Relaxed crystal structures

AlPO4 (I-4), relaxed in r2SCAN:
{"group": "I-4", "cell": {"a": 5.003, "c": 7.388}, "sites": [["Al", "2a", 0, 0, 0], ["P", "2c", 0, 0.5, 0.25], ["O", "8g", 0.0995, 0.2696, 0.1323]]}

LiAlO2 (R-3m), relaxed in r2SCAN:
{"group": "R-3m", "cell": {"a": 2.797, "c": 14.162}, "sites": [["Li", "3a", 0, 0, 0], ["Al", "3b", 0, 0, 0.5], ["O", "6c", 0, 0, 0.2385]]}

CaAl4O7 (C2/c), relaxed in r2SCAN:
{"group": "C2/c", "cell": {"a": 12.855, "b": 8.876, "c": 5.449, "beta": 106.51}, "sites": [["Ca", "4e", 0, 0.1937, 0.25], ["Al", "8f", 0.1204, 0.4405, 0.7442], ["Al", "8f", 0.1632, 0.0861, 0.8038], ["O", "4e", 0, 0.4681, 0.25], ["O", "8f", 0.1152, 0.0532, 0.0689], ["O", "8f", 0.1185, 0.2549, 0.6489], ["O", "8f", 0.1929, 0.4436, 0.0808]]}

La2W2O9 (P-1), relaxed in r2SCAN:
{"group": "P-1", "cell": {"a": 7.048, "b": 7.292, "c": 7.304, "alpha": 70.42, "beta": 83.41, "gamma": 84.98}, "sites": [["La", "2i", 0.124, 0.4123, 0.2708], ["La", "2i", 0.3427, 0.8486, 0.742], ["W", "2i", 0.2219, 0.9385, 0.2711], ["W", "2i", 0.3435, 0.3543, 0.7971], ["O", "2i", 0.0091, 0.0955, 0.2288], ["O", "2i", 0.1581, 0.7459, 0.4909], ["O", "2i", 0.1545, 0.354, 0.65], ["O", "2i", 0.1818, 0.5282, 0.9038], ["O", "2i", 0.2275, 0.8181, 0.0887], ["O", "2i", 0.3127, 0.0899, 0.4166], ["O", "2i", 0.3564, 0.1973, 0.0544], ["O", "2i", 0.4786, 0.4649, 0.292], ["O", "2i", 0.4873, 0.1542, 0.7233]]}

CaAl2O4 (P21/m), relaxed in r2SCAN:
{"group": "P2_1/m", "cell": {"a": 5.559, "b": 3.762, "c": 7.052, "beta": 101.4}, "sites": [["Ca", "2e", 0.2312, 0.25, 0.4282], ["Al", "2e", 0.3464, 0.25, 0.8712], ["Al", "2e", 0.8442, 0.25, 0.8877], ["O", "2e", 0.0424, 0.25, 0.6969], ["O", "2e", 0.1433, 0.25, 0.0746], ["O", "2e", 0.5568, 0.25, 0.6934], ["O", "2e", 0.6421, 0.25, 0.0715]]}

AlTaO4 (C2/m), relaxed in r2SCAN:
{"group": "C2/m", "cell": {"a": 12.131, "b": 3.779, "c": 6.457, "beta": 107.69}, "sites": [["Al", "4i", 0.2009, 0, 0.3208], ["Ta", "4i", 0.1057, 0, 0.7334], ["O", "4i", 0.0576, 0, 0.3646], ["O", "4i", 0.1413, 0, 0.026], ["O", "4i", 0.2623, 0, 0.642], ["O", "4i", 0.3585, 0, 0.2974]]}

LaVO4 (I41/a), relaxed in r2SCAN:
{"group": "I4_1/a", "origin": 2, "cell": {"a": 5.199, "c": 11.951}, "sites": [["La", "4b", 0, 0.25, 0.625], ["V", "4a", 0, 0.25, 0.125], ["O", "16f", 0.1269, 0.0022, 0.2025]]}

LaVO4 (I41/amd), no spin, relaxed in r2SCAN:
{"group": "I4_1/amd", "origin": 2, "cell": {"a": 7.467, "c": 6.543}, "sites": [["La", "4a", 0, 0.75, 0.125], ["V", "4b", 0, 0.25, 0.375], ["O", "16h", 0, 0.0731, 0.2088]]}
